Relaxed point defects in Al6Ni4Ir3Ta2 (R3m)

Each is one defect in a periodic cell, named by the atoms that it adds and removes. Nearby atoms may have rearranged, and its site needn't be the most stable one. Unless it was free, the lattice is the bulk crystal's, which may come from another functional.

One interstitial He atom (Al24HeIr12Ni16Ta8), relaxed in r2SCAN with the lattice free:
61
Lattice="-4.2131 -7.2973 0 0 14.5945 0 0 24.3242 -13.7025" pbc="T T T"
He -2.115 20.696 -13.688
Al -2.115 25.56 -12.913
Al -4.194 29.225 -12.914
Al -0.035 29.225 -12.914
Al -2.115 32.826 -12.914
Ir -2.115 23.132 -11.93
Ir -0.011 26.775 -11.93
Ir -2.115 30.425 -11.928
Ir -0.005 34.072 -11.93
Al -0.011 24.346 -11.281
Al -2.115 27.989 -11.281
Al -0.005 31.643 -11.281
Al -2.115 20.696 -11.219
Ir -2.115 18.261 -10.223
Ir -0.006 21.913 -10.223
Ir -2.115 25.56 -10.226
Ir -0.01 29.21 -10.223
Al -2.115 15.831 -9.373
Al -0.008 19.479 -9.376
Al -2.115 23.128 -9.376
Al -0.008 26.777 -9.376
Ni -2.115 13.397 -8.631
Ni -0.007 17.048 -8.631
Ni -2.115 20.696 -8.617
Ni -0.009 24.345 -8.631
Ta -2.115 10.966 -7.64
Ta -0.01 14.616 -7.635
Ta -2.115 18.261 -7.635
Ta -0.006 21.913 -7.635
Ni -2.115 15.831 -6.914
Ni -0.007 19.479 -6.915
Ni -2.115 23.129 -6.915
Ni -0.009 26.776 -6.915
Al -2.115 13.4 -5.99
Al -0.009 17.046 -5.99
Al -2.115 20.696 -5.989
Al -0.007 24.344 -5.99
Ni -2.115 10.966 -4.988
Ni -0.006 14.614 -4.965
Ni -2.115 18.265 -4.965
Ni -0.01 21.911 -4.965
Ta -2.115 8.533 -4.327
Ta -0.007 12.183 -4.327
Ta -2.115 15.831 -4.33
Ta -0.009 19.48 -4.327
Ni -2.115 6.101 -3.442
Ni -0.003 9.747 -3.432
Ni -2.115 13.404 -3.432
Ni -0.013 17.044 -3.432
Al -2.115 10.966 -2.473
Al -2.115 3.672 -2.421
Al -0.011 7.316 -2.421
Al -0.005 14.613 -2.421
Ir -2.115 1.236 -1.762
Ir -0.012 4.887 -1.764
Ir -2.115 8.529 -1.764
Ir -0.004 12.184 -1.764
Al -2.115 -1.165 -0.756
Al -4.194 2.437 -0.756
Al -0.035 2.437 -0.756
Al -2.115 6.101 -0.757
